Relaxed point defects in Sn4ZrLuGaO13 (C2/m)

Each is one defect in a periodic cell, named by the atoms that it adds and removes. Nearby atoms may have rearranged, and its site needn't be the most stable one. Unless it was free, the lattice is the bulk crystal's, which may come from another functional.

O in place of one Ga atom (Ga5Lu6O79Sn24Zr6, charge +1), loosely relaxed in r2SCAN:
120
Lattice="0 -9.6457 0 -3.5717 -4.8229 -12.3553 12.915 -4.8229 0.0532" pbc="T T T"
O 0.506 -12.725 -12.041
O 0.441 -9.614 -11.875
O 0.27 -6.389 -11.719
O 7.44 -16.077 -11.427
O 7.427 -12.857 -11.423
O 7.425 -9.645 -11.431
O -2.907 -12.855 -11.263
O -2.923 -9.644 -11.236
O -2.961 -6.421 -11.213
O 0.424 -14.802 -10.959
Ga 0.75 -11.27 -11.006
Sn 6.254 -14.471 -10.862
Sn 6.247 -11.249 -10.858
Ga 0.737 -8.092 -10.86
Sn 6.255 -8.04 -10.86
O 5.034 -16.088 -10.365
O 2.688 -14.498 -10.392
O 5.027 -12.857 -10.365
O 5.006 -9.644 -10.366
O 2.5 -8.038 -10.358
O 2.491 -11.241 -10.339
O -0.493 -5.074 -9.922
O -0.526 -11.28 -9.626
O -0.568 -8.06 -9.565
Lu -2.172 -12.857 -9.257
Sn 3.294 -12.878 -9.262
Lu -2.154 -9.684 -9.222
Sn 3.3 -9.655 -9.22
Lu -2.247 -6.5 -9.185
Sn 3.316 -6.425 -9.232
O 7.022 -14.482 -8.967
O 7.043 -11.255 -8.973
O 7.036 -8.048 -8.97
O 9.535 -16.123 -8.611
O 9.503 -12.928 -8.595
O 9.546 -9.643 -8.612
O 1.529 -12.902 -8.242
O 1.51 -9.638 -8.232
O 1.514 -6.443 -8.248
O 3.937 -14.47 -8.067
O 3.937 -11.272 -8.112
O 3.943 -8.036 -8.111
Zr 7.667 -16.085 -7.771
Zr 7.643 -12.872 -7.768
Zr 7.682 -9.648 -7.772
Sn 0.326 -11.278 -7.655
Sn 0.302 -8.048 -7.586
O -0.894 -12.956 -7.452
Sn 0.414 -4.852 -7.543
O -0.919 -6.383 -7.397
O -0.924 -9.675 -7.333
O 5.86 -12.86 -6.657
O 5.858 -9.652 -6.682
O 5.861 -6.434 -6.666
O 8.23 -14.481 -6.564
O 8.248 -11.262 -6.574
O 8.227 -8.044 -6.557
Sn 4.662 -11.254 -6.142
Sn 4.671 -8.039 -6.138
Sn 4.665 -4.822 -6.124
O 1.092 -11.267 -5.787
O 1.099 -7.986 -5.74
O 1.14 -4.85 -5.704
O 3.472 -12.855 -5.614
O 3.466 -9.643 -5.641
O 3.485 -6.434 -5.586
O 10.267 -12.855 -4.991
O 10.261 -9.644 -4.98
O 10.26 -6.434 -4.983
Sn 9.025 -14.465 -4.702
Sn 9.019 -11.249 -4.697
Sn 9.015 -8.039 -4.691
Zr 1.626 -9.633 -4.572
Zr 1.645 -3.207 -4.529
Zr 1.697 -6.429 -4.428
O 5.389 -11.248 -4.17
O 5.398 -8.036 -4.173
O 5.395 -4.799 -4.164
O 7.823 -12.856 -4.095
O 7.813 -9.646 -4.096
O 7.82 -6.421 -4.095
O -0.21 -9.648 -3.735
O -0.177 -6.423 -3.685
O -0.207 -3.21 -3.728
O 2.295 -11.236 -3.382
O 2.324 -8.08 -3.328
O 2.333 -4.768 -3.31
Lu 11.478 -12.854 -3.102
Sn 6.07 -12.843 -3.052
Sn 6.063 -9.639 -3.054
Lu 11.473 -9.642 -3.097
Sn 6.068 -6.42 -3.067
Lu 11.468 -6.43 -3.094
O 9.87 -14.463 -2.696
O 9.872 -11.253 -2.694
O 9.864 -8.035 -2.69
O 4.335 -6.381 -1.975
O 6.874 -11.244 -1.938
O 4.342 -9.657 -1.934
O 6.863 -8.027 -1.944
O 6.862 -4.81 -1.934
O 4.371 -3.148 -1.846
Sn 3.063 -11.206 -1.526
Sn 3.116 -8.021 -1.434
Sn 3.121 -4.786 -1.418
Ga 8.627 -11.249 -1.308
Ga 8.613 -8.034 -1.306
Ga 8.621 -4.817 -1.313
O 12.273 -12.858 -1.095
O 12.284 -9.621 -1.095
O 12.295 -6.43 -1.096
O 1.909 -9.638 -0.907
O 1.899 -6.392 -0.949
O 1.952 -3.164 -0.855
O 8.901 -12.858 -0.393
O 8.909 -9.642 -0.395
O 8.899 -6.424 -0.394
Sn -0.001 -9.641 -0.022
Sn 0.004 -6.417 -0.036
Sn -0.001 -3.208 -0.001

O in place of one Ga atom (Ga5Lu6O79Sn24Zr6, charge -1), loosely relaxed in r2SCAN:
120
Lattice="0 -9.6457 0 -3.5717 -4.8229 -12.3553 12.915 -4.8229 0.0532" pbc="T T T"
Sn 9.331 -12.851 -12.297
O 0.327 -12.727 -11.964
O 0.422 -9.624 -11.901
O 0.044 -6.515 -11.707
O 7.422 -16.06 -11.445
O 7.418 -12.859 -11.429
O 7.412 -9.637 -11.446
O -2.969 -12.843 -11.281
O -2.938 -9.643 -11.226
O -3.003 -6.416 -11.205
Ga 0.745 -11.281 -11.032
Sn 6.227 -14.464 -10.852
Sn 6.257 -11.239 -10.854
Ga 0.702 -8.1 -10.885
Sn 6.258 -8.033 -10.856
O 0.479 -15.061 -10.805
O 5.056 -16.103 -10.354
O 2.78 -14.461 -10.391
O 5.008 -9.637 -10.37
O 2.472 -8.038 -10.368
O 5.065 -12.821 -10.343
O 2.488 -11.225 -10.349
O -0.552 -5.032 -9.808
O -0.506 -11.239 -9.609
O -0.561 -8.089 -9.535
Lu -2.075 -12.888 -9.347
Sn 3.289 -12.891 -9.279
Sn 3.287 -6.384 -9.269
Lu -2.147 -9.696 -9.202
Sn 3.289 -9.642 -9.227
Lu -2.208 -6.497 -9.187
O 7.045 -14.482 -8.971
O 7.08 -11.24 -8.976
O 7.064 -8.052 -8.974
O 9.564 -16.163 -8.62
O 9.513 -12.928 -8.581
O 9.584 -9.628 -8.603
O 1.545 -12.89 -8.209
O 1.53 -9.643 -8.192
O 1.541 -6.473 -8.189
O 3.949 -11.266 -8.129
O 3.953 -8.017 -8.138
O 3.966 -14.466 -8.044
Zr 7.712 -16.087 -7.789
Zr 7.661 -12.868 -7.778
Zr 7.732 -9.641 -7.779
Sn 0.334 -11.283 -7.642
Sn 0.305 -8.062 -7.566
Sn 0.389 -4.872 -7.623
O -0.896 -12.948 -7.447
O -0.921 -9.689 -7.303
O -0.922 -6.425 -7.345
O 5.884 -12.848 -6.654
O 5.878 -9.648 -6.698
O 5.894 -6.434 -6.665
O 8.241 -14.479 -6.563
O 8.256 -11.259 -6.566
O 8.231 -8.039 -6.545
Sn 4.672 -11.246 -6.165
Sn 4.687 -8.033 -6.171
Sn 4.68 -14.466 -6.14
O 1.11 -11.244 -5.771
O 1.113 -8.012 -5.716
O 1.134 -4.849 -5.744
O 3.494 -12.844 -5.61
O 3.488 -9.635 -5.637
O 3.51 -6.437 -5.58
O 10.259 -12.853 -4.987
O 10.253 -9.639 -4.974
O 10.254 -6.43 -4.978
Sn 9.024 -14.461 -4.699
Sn 9.018 -11.246 -4.69
Sn 9.014 -8.033 -4.683
Zr 1.647 -3.211 -4.567
Zr 1.665 -9.635 -4.528
Zr 1.701 -6.424 -4.464
O 5.402 -11.24 -4.182
O 5.414 -8.036 -4.189
O 5.41 -4.791 -4.179
O 7.821 -12.852 -4.083
O 7.814 -9.642 -4.078
O 7.819 -6.416 -4.079
O -0.191 -9.648 -3.726
O -0.172 -6.416 -3.696
O -0.206 -3.208 -3.747
O 2.31 -11.259 -3.366
O 2.342 -8.055 -3.322
O 2.337 -4.764 -3.344
Lu 11.498 -12.853 -3.122
Sn 6.058 -12.837 -3.054
Sn 6.049 -9.634 -3.05
Lu 11.487 -9.638 -3.105
Sn 6.053 -6.415 -3.073
Lu 11.485 -6.427 -3.103
O 9.874 -14.459 -2.698
O 9.876 -11.25 -2.693
O 9.864 -8.031 -2.687
O 4.328 -6.368 -1.994
O 6.872 -11.241 -1.937
O 4.336 -9.655 -1.924
O 6.858 -8.019 -1.943
O 6.861 -4.805 -1.938
O 4.361 -3.148 -1.861
Sn 3.05 -11.201 -1.477
Sn 3.109 -8.004 -1.396
Sn 3.101 -4.784 -1.441
Ga 8.628 -11.244 -1.31
Ga 8.611 -8.027 -1.307
Ga 8.622 -4.811 -1.319
O 12.241 -12.85 -1.108
O 12.259 -9.608 -1.097
O 12.272 -6.432 -1.099
O 1.855 -9.626 -0.971
O 1.85 -6.366 -1.003
O 1.908 -3.181 -0.897
O 8.893 -12.854 -0.397
O 8.898 -9.635 -0.398
O 8.894 -6.418 -0.398
Sn 12.901 -14.461 0.015
Sn -0.015 -6.406 -0.049

O in place of one Ga atom (Ga5Lu6O79Sn24Zr6, charge -3), loosely relaxed in r2SCAN:
120
Lattice="0 -9.6457 0 -3.5717 -4.8229 -12.3553 12.915 -4.8229 0.0532" pbc="T T T"
O 0.266 -12.762 -11.937
O 0.375 -9.646 -11.931
O 0.178 -6.573 -11.939
O 7.372 -16.056 -11.415
O 7.405 -12.861 -11.436
O 7.395 -9.61 -11.443
O -2.994 -12.851 -11.239
O -2.975 -9.645 -11.217
O -3.008 -6.432 -11.239
Ga 0.691 -11.284 -11.036
Ga 0.683 -8.009 -11.019
O 3.002 -13.967 -10.906
Sn 6.276 -11.22 -10.851
Sn 6.181 -14.445 -10.829
Sn 6.211 -8.018 -10.833
O 4.974 -16.077 -10.35
O 2.443 -11.177 -10.355
O 4.994 -9.635 -10.361
O 2.065 -14.952 -10.349
O 5.116 -12.77 -10.266
O 2.437 -8.119 -10.346
O -0.511 -11.212 -9.581
O -0.516 -8.092 -9.561
O -0.651 -4.841 -9.451
Lu -2.034 -12.889 -9.283
Sn 3.261 -12.818 -9.278
Lu -2.05 -6.417 -9.282
Lu -2.125 -9.655 -9.206
Sn 3.235 -9.65 -9.231
Sn 3.213 -6.487 -9.213
O 7.052 -14.472 -8.972
O 7.087 -11.222 -8.972
O 7.039 -8.032 -8.963
O 9.557 -16.102 -8.58
O 9.553 -12.856 -8.581
O 9.537 -9.641 -8.627
O 3.917 -14.468 -8.167
O 1.553 -12.868 -8.187
O 3.945 -11.24 -8.125
O 1.537 -9.654 -8.101
O 3.968 -8.063 -8.129
O 1.551 -6.509 -8.023
Zr 7.731 -16.072 -7.797
Zr 7.721 -12.847 -7.808
Zr 7.749 -9.634 -7.789
Sn 0.299 -4.852 -7.672
Sn 0.326 -11.266 -7.583
Sn 0.281 -8.067 -7.545
O -0.908 -12.835 -7.278
O -0.951 -9.677 -7.286
O -0.953 -6.483 -7.268
O 5.863 -12.859 -6.715
O 5.873 -9.648 -6.692
O 5.865 -6.427 -6.71
O 8.225 -14.459 -6.55
O 8.221 -11.253 -6.538
O 8.219 -8.026 -6.531
Sn 4.661 -14.468 -6.211
Sn 4.677 -11.251 -6.173
Sn 4.687 -8.041 -6.169
O 1.096 -4.821 -5.764
O 1.126 -11.23 -5.709
O 1.09 -8.09 -5.676
O 3.49 -12.86 -5.638
O 3.502 -9.643 -5.597
O 3.493 -6.436 -5.636
O 10.244 -12.859 -4.964
O 10.233 -9.64 -4.96
O 10.239 -6.426 -4.962
Sn 9.006 -14.463 -4.689
Sn 9.004 -11.251 -4.68
Sn 9 -8.033 -4.673
Zr 1.649 -6.434 -4.557
Zr 1.645 -3.227 -4.549
Zr 1.703 -9.652 -4.438
O 5.425 -11.252 -4.211
O 5.426 -8.035 -4.21
O 5.425 -4.82 -4.238
O 7.811 -12.86 -4.07
O 7.805 -9.644 -4.055
O 7.809 -6.42 -4.071
O -0.183 -9.652 -3.67
O -0.208 -6.42 -3.716
O -0.211 -3.219 -3.713
O 2.321 -4.834 -3.383
O 2.335 -11.301 -3.333
O 2.337 -7.999 -3.328
Sn 6.028 -12.863 -3.081
Lu 11.494 -12.86 -3.107
Sn 6.024 -9.644 -3.05
Lu 11.475 -9.645 -3.094
Sn 6.028 -6.421 -3.081
Lu 11.484 -6.43 -3.102
O 9.859 -14.462 -2.686
O 9.853 -11.257 -2.682
O 9.849 -8.03 -2.679
O 4.294 -9.652 -2.003
O 6.845 -8.022 -1.952
O 4.322 -6.403 -1.985
O 4.319 -3.247 -1.991
O 6.845 -11.258 -1.944
O 6.851 -4.818 -1.95
Sn 3.059 -4.826 -1.464
Sn 3.07 -11.264 -1.403
Sn 3.086 -8.038 -1.387
Ga 8.595 -11.243 -1.305
Ga 8.588 -8.026 -1.302
Ga 8.603 -4.814 -1.312
O 12.204 -12.846 -1.083
O 12.196 -9.65 -1.076
O 12.199 -6.428 -1.082
O 1.802 -9.644 -1.043
O 1.815 -6.401 -0.989
O 1.79 -3.259 -1.029
O 8.858 -12.852 -0.388
O 8.896 -9.633 -0.401
O 8.87 -6.419 -0.387
Sn 12.903 -14.462 0.02
Sn 12.877 -11.245 0.043
Sn 12.883 -8.043 0.032

O in place of one Ga atom (Ga5Lu6O79Sn24Zr6, charge -2, atomic moments summing to 0.9 μB), loosely relaxed in r2SCAN:
120
Lattice="0 -9.6457 0 -3.5717 -4.8229 -12.3553 12.915 -4.8229 0.0532" pbc="T T T"
O 0.245 -12.727 -11.927
O 0.395 -9.645 -11.913
O 0.236 -6.563 -11.921
O 7.383 -16.073 -11.422
O 7.382 -12.863 -11.423
O 7.387 -9.646 -11.433
O -3.006 -12.856 -11.234
O -2.985 -9.646 -11.205
O -3.005 -6.436 -11.237
O 2.577 -15.136 -10.957
O 2.574 -13.799 -10.958
Ga 0.672 -11.273 -11.012
Ga 0.675 -8.017 -11.011
Sn 6.223 -14.468 -10.829
Sn 6.233 -11.248 -10.839
Sn 6.234 -8.044 -10.839
O 4.98 -9.645 -10.36
O 5.01 -16.096 -10.318
O 5.007 -12.841 -10.321
O 2.446 -11.202 -10.336
O 2.448 -8.089 -10.337
O -0.523 -11.203 -9.56
O -0.521 -8.092 -9.56
O -0.63 -4.823 -9.436
Lu -2.046 -12.888 -9.286
Lu -2.043 -6.406 -9.294
Sn 3.264 -12.775 -9.196
Lu -2.146 -9.645 -9.19
Sn 3.236 -9.646 -9.233
Sn 3.267 -6.516 -9.194
O 7.05 -14.468 -8.968
O 7.038 -11.248 -8.964
O 7.04 -8.044 -8.964
O 9.55 -16.103 -8.579
O 9.551 -12.834 -8.58
O 9.538 -9.649 -8.617
O 3.883 -14.468 -8.218
O 1.529 -12.857 -8.186
O 1.53 -6.436 -8.185
O 3.962 -11.213 -8.103
O 1.531 -9.646 -8.126
O 3.962 -8.079 -8.103
Zr 7.73 -16.081 -7.792
Zr 7.731 -12.855 -7.792
Zr 7.745 -9.646 -7.792
Sn 0.3 -11.246 -7.566
Sn 0.3 -8.047 -7.566
Sn 0.261 -4.824 -7.627
O -0.933 -12.816 -7.26
O -0.946 -9.647 -7.277
O -0.933 -6.477 -7.262
O 5.847 -12.871 -6.726
O 5.88 -9.645 -6.673
O 5.847 -6.42 -6.726
O 8.222 -14.468 -6.546
O 8.209 -11.257 -6.533
O 8.209 -8.034 -6.534
Sn 4.665 -14.468 -6.182
Sn 4.695 -11.248 -6.145
Sn 4.694 -8.043 -6.144
O 1.108 -4.822 -5.763
O 3.484 -12.861 -5.654
O 1.133 -11.23 -5.713
O 1.133 -8.061 -5.713
O 3.484 -6.43 -5.655
O 3.508 -9.645 -5.588
O 10.239 -12.86 -4.957
O 10.233 -9.645 -4.957
O 10.238 -6.43 -4.958
Sn 9.004 -14.467 -4.683
Sn 8.999 -11.253 -4.675
Sn 8.999 -8.037 -4.675
Zr 1.697 -9.645 -4.451
Zr 1.65 -6.429 -4.534
Zr 1.651 -3.216 -4.533
O 5.421 -11.257 -4.192
O 5.421 -8.033 -4.191
O 5.42 -4.822 -4.22
O 7.804 -12.863 -4.069
O 7.801 -9.645 -4.053
O 7.804 -6.426 -4.07
O -0.185 -9.644 -3.688
O -0.205 -6.425 -3.715
O -0.205 -3.221 -3.715
O 2.329 -4.823 -3.376
O 2.336 -11.284 -3.323
O 2.336 -8.006 -3.323
Sn 6.033 -12.868 -3.061
Lu 11.489 -12.859 -3.101
Lu 11.479 -9.646 -3.093
Sn 6.033 -6.421 -3.06
Lu 11.49 -6.43 -3.102
Sn 6.028 -9.645 -3.037
O 9.862 -14.468 -2.679
O 9.853 -11.253 -2.673
O 9.853 -8.036 -2.673
O 4.302 -9.645 -1.974
O 4.32 -6.402 -1.981
O 4.321 -3.241 -1.978
O 6.849 -11.26 -1.939
O 6.849 -8.029 -1.939
O 6.857 -4.821 -1.938
Sn 3.072 -4.822 -1.452
Sn 3.086 -11.26 -1.379
Sn 3.086 -8.03 -1.381
Ga 8.596 -11.251 -1.298
Ga 8.596 -8.036 -1.298
Ga 8.609 -4.82 -1.304
O 12.21 -12.854 -1.08
O 12.194 -9.647 -1.07
O 12.209 -6.437 -1.081
O 1.818 -9.644 -1.012
O 1.815 -6.393 -0.993
O 1.814 -3.252 -0.996
O 8.863 -12.859 -0.378
O 8.855 -9.644 -0.367
O 8.862 -6.428 -0.378
Sn 12.898 -14.469 0.025
Sn 12.888 -11.245 0.039
Sn 12.888 -8.047 0.038

O in place of one Zr atom (Ga6Lu6O79Sn24Zr5, charge -2), loosely relaxed in r2SCAN:
120
Lattice="0 -9.6457 0 -3.5717 -4.8229 -12.3553 12.915 -4.8229 0.0532" pbc="T T T"
Sn 9.332 -16.087 -12.263
Sn 9.32 -12.865 -12.297
Sn 9.325 -9.646 -12.289
O 0.436 -12.87 -11.898
O 0.413 -9.66 -11.881
O 0.418 -6.432 -11.886
O 7.352 -16.056 -11.574
O 7.345 -12.884 -11.59
O 7.366 -9.654 -11.536
O -2.954 -9.643 -11.207
O -2.975 -6.425 -11.194
O -2.993 -12.894 -11.137
Ga 0.658 -14.468 -10.959
Ga 0.664 -11.271 -10.955
Ga 0.715 -8.048 -10.988
Sn 6.201 -14.469 -10.887
Sn 6.192 -11.253 -10.917
Sn 6.223 -8.044 -10.871
O 4.91 -16.059 -10.476
O 4.885 -12.884 -10.506
O 4.93 -9.648 -10.452
O 2.413 -14.476 -10.352
O 2.426 -11.254 -10.364
O 2.458 -8.045 -10.372
O -0.594 -11.33 -9.585
O -0.534 -8.058 -9.609
O -0.61 -4.823 -9.591
Sn 3.26 -12.862 -9.267
Sn 3.28 -6.429 -9.254
Lu -2.164 -9.684 -9.194
Sn 3.289 -9.65 -9.248
Lu -2.132 -6.51 -9.219
Lu -2.304 -12.925 -9.055
O 6.94 -11.493 -9.139
O 7.014 -7.883 -9.105
O 6.992 -14.469 -9.035
O 9.52 -16.066 -8.62
O 9.537 -12.889 -8.64
O 1.495 -12.878 -8.225
O 9.602 -9.834 -8.192
O 1.507 -9.666 -8.239
O 1.511 -6.435 -8.234
O 3.924 -14.456 -8.137
O 3.91 -11.267 -8.143
O 3.909 -8.034 -8.134
Zr 7.611 -12.84 -7.928
Zr 7.625 -16.208 -7.792
Sn 0.303 -11.274 -7.606
Sn 0.336 -8.059 -7.603
Sn 0.302 -4.839 -7.6
O -0.933 -12.878 -7.292
O 8.41 -10.012 -7.345
O -0.915 -9.656 -7.322
O -0.904 -6.464 -7.322
O 5.878 -12.841 -6.665
O 5.813 -6.398 -6.687
O 8.202 -14.421 -6.598
O 8.486 -11.284 -6.638
O 5.865 -9.641 -6.578
O 8.297 -7.738 -6.43
Sn 4.674 -14.446 -6.162
Sn 4.714 -11.21 -6.183
Sn 4.72 -8.061 -6.173
O 1.128 -4.821 -5.751
O 1.102 -11.256 -5.745
O 1.111 -8.037 -5.739
O 3.49 -12.833 -5.632
O 3.429 -9.635 -5.624
O 3.484 -6.434 -5.622
O 10.287 -12.834 -4.962
O 10.313 -9.622 -4.944
O 10.317 -6.379 -4.939
Sn 9.027 -14.451 -4.785
Sn 9.079 -11.211 -4.652
Sn 9.065 -8.008 -4.683
Zr 1.672 -9.648 -4.524
Zr 1.679 -6.434 -4.532
Zr 1.672 -3.211 -4.536
O 5.388 -8.007 -4.155
O 5.397 -4.808 -4.178
O 7.835 -12.814 -4.114
O 5.363 -11.247 -4.15
O 7.857 -9.636 -4.057
O 7.888 -6.378 -3.954
O -0.174 -9.633 -3.695
O -0.178 -6.42 -3.728
O -0.171 -3.194 -3.711
O 2.316 -11.258 -3.321
O 2.314 -8.033 -3.317
O 2.317 -4.82 -3.322
Lu 11.505 -12.853 -3.083
Sn 6.07 -12.842 -3.077
Sn 6.069 -9.633 -3.09
Lu 11.524 -9.627 -3.076
Sn 6.074 -6.409 -3.06
Lu 11.49 -6.407 -3.085
O 9.9 -14.425 -2.696
O 9.905 -11.239 -2.665
O 9.907 -8.035 -2.675
O 6.863 -11.244 -1.946
O 4.354 -9.645 -1.921
O 6.845 -8.036 -1.934
O 4.352 -6.42 -1.912
O 6.839 -4.781 -1.926
O 4.355 -3.217 -1.902
Sn 3.108 -11.254 -1.443
Sn 3.113 -8.039 -1.441
Sn 3.095 -4.823 -1.434
Ga 8.621 -4.807 -1.362
Ga 8.62 -11.251 -1.309
Ga 8.613 -8.035 -1.338
O 12.362 -12.856 -1.094
O 12.38 -9.659 -1.109
O 12.342 -6.429 -1.098
O 1.943 -9.646 -0.846
O 1.943 -6.442 -0.834
O 1.935 -3.21 -0.85
O 8.868 -12.861 -0.417
O 8.851 -9.639 -0.432
O 8.851 -6.417 -0.449

O in place of one Zr atom (Ga6Lu6O79Sn24Zr5, charge -4), loosely relaxed in r2SCAN:
120
Lattice="0 -9.6457 0 -3.5717 -4.8229 -12.3553 12.915 -4.8229 0.0532" pbc="T T T"
Sn 9.33 -12.859 -12.297
Sn 9.342 -9.648 -12.247
O 0.437 -12.862 -11.909
O 0.419 -9.646 -11.901
O 0.441 -6.431 -11.912
O 7.368 -16.057 -11.556
O 7.367 -12.883 -11.557
O 7.378 -9.646 -11.507
O -2.893 -12.828 -11.249
O -2.943 -9.647 -11.223
O -2.896 -6.464 -11.24
Ga 0.679 -14.47 -10.974
Ga 0.684 -11.255 -10.975
Ga 0.681 -8.036 -10.974
Sn 6.214 -11.257 -10.881
Sn 6.213 -8.036 -10.881
Sn 6.233 -14.469 -10.823
O 4.882 -16.048 -10.514
O 4.883 -12.89 -10.513
O 4.92 -9.647 -10.471
O 2.432 -14.469 -10.376
O 2.443 -11.247 -10.377
O 2.441 -8.045 -10.376
O -0.553 -11.269 -9.604
O -0.556 -8.02 -9.603
O -0.549 -4.825 -9.6
Sn 3.277 -12.863 -9.267
Sn 3.294 -9.646 -9.252
Sn 3.277 -6.429 -9.267
Lu -2.192 -9.646 -9.19
O 9.222 -9.643 -9.164
Lu -2.241 -12.896 -9.132
O 6.87 -11.488 -9.078
O 6.866 -7.806 -9.077
Lu -2.25 -6.395 -9.118
O 6.988 -14.47 -8.978
O 9.525 -16.062 -8.595
O 9.52 -12.881 -8.599
O 1.52 -12.867 -8.238
O 1.519 -9.646 -8.237
O 1.52 -6.425 -8.237
O 3.906 -14.469 -8.134
O 3.897 -11.261 -8.134
O 3.898 -8.031 -8.135
Zr 7.644 -16.217 -7.776
Zr 7.64 -12.727 -7.775
O 9.947 -9.634 -7.825
Sn 0.324 -11.25 -7.625
Sn 0.323 -8.04 -7.626
Sn 0.293 -4.823 -7.622
O -0.88 -12.834 -7.29
O -0.909 -9.645 -7.332
O -0.882 -6.456 -7.286
O 5.798 -12.887 -6.657
O 5.798 -6.403 -6.661
O 8.167 -14.472 -6.552
O 5.838 -9.648 -6.582
O 8.174 -11.439 -6.421
O 8.154 -7.857 -6.41
Sn 4.719 -11.226 -6.166
Sn 4.724 -8.067 -6.168
Sn 4.646 -4.823 -6.145
O 1.123 -4.823 -5.761
O 1.107 -11.249 -5.749
O 1.105 -8.042 -5.749
O 3.465 -12.84 -5.607
O 3.428 -9.645 -5.604
O 3.467 -6.453 -5.606
O 10.298 -12.88 -4.942
O 10.303 -9.647 -4.937
O 10.297 -6.415 -4.943
Sn 9.02 -14.469 -4.762
Sn 9.045 -11.25 -4.714
Sn 9.045 -8.045 -4.713
Zr 1.661 -9.645 -4.529
Zr 1.653 -6.435 -4.542
Zr 1.651 -3.21 -4.542
O 5.393 -4.824 -4.151
O 5.389 -11.267 -4.134
O 5.391 -8.025 -4.135
O 7.89 -12.887 -3.927
O 7.889 -9.648 -3.949
O 7.893 -6.404 -3.921
O -0.186 -9.646 -3.705
O -0.185 -6.433 -3.711
O -0.187 -3.213 -3.713
O 2.306 -11.26 -3.323
O 2.306 -8.032 -3.323
O 2.318 -4.822 -3.342
Lu 11.478 -12.867 -3.079
Sn 6.081 -9.646 -3.063
Lu 11.485 -9.646 -3.083
Lu 11.478 -6.424 -3.077
Sn 6.082 -12.864 -3.041
Sn 6.082 -6.429 -3.04
O 9.916 -14.469 -2.668
O 9.911 -11.255 -2.668
O 9.911 -8.038 -2.667
O 6.84 -11.251 -1.888
O 4.348 -9.646 -1.925
O 6.84 -8.043 -1.887
O 4.352 -6.429 -1.91
O 6.817 -4.823 -1.865
O 4.352 -3.218 -1.912
Sn 3.101 -4.823 -1.457
Sn 3.101 -11.255 -1.449
Sn 3.101 -8.038 -1.448
Ga 8.62 -4.824 -1.352
Ga 8.626 -11.247 -1.322
Ga 8.627 -8.048 -1.322
O 12.332 -12.875 -1.092
O 12.37 -9.644 -1.12
O 12.335 -6.418 -1.093
O 1.942 -9.646 -0.868
O 1.937 -6.425 -0.888
O 1.938 -3.22 -0.884
O 8.876 -12.866 -0.428
O 8.896 -9.647 -0.42
O 8.877 -6.427 -0.428
Sn 12.901 -11.253 0.054
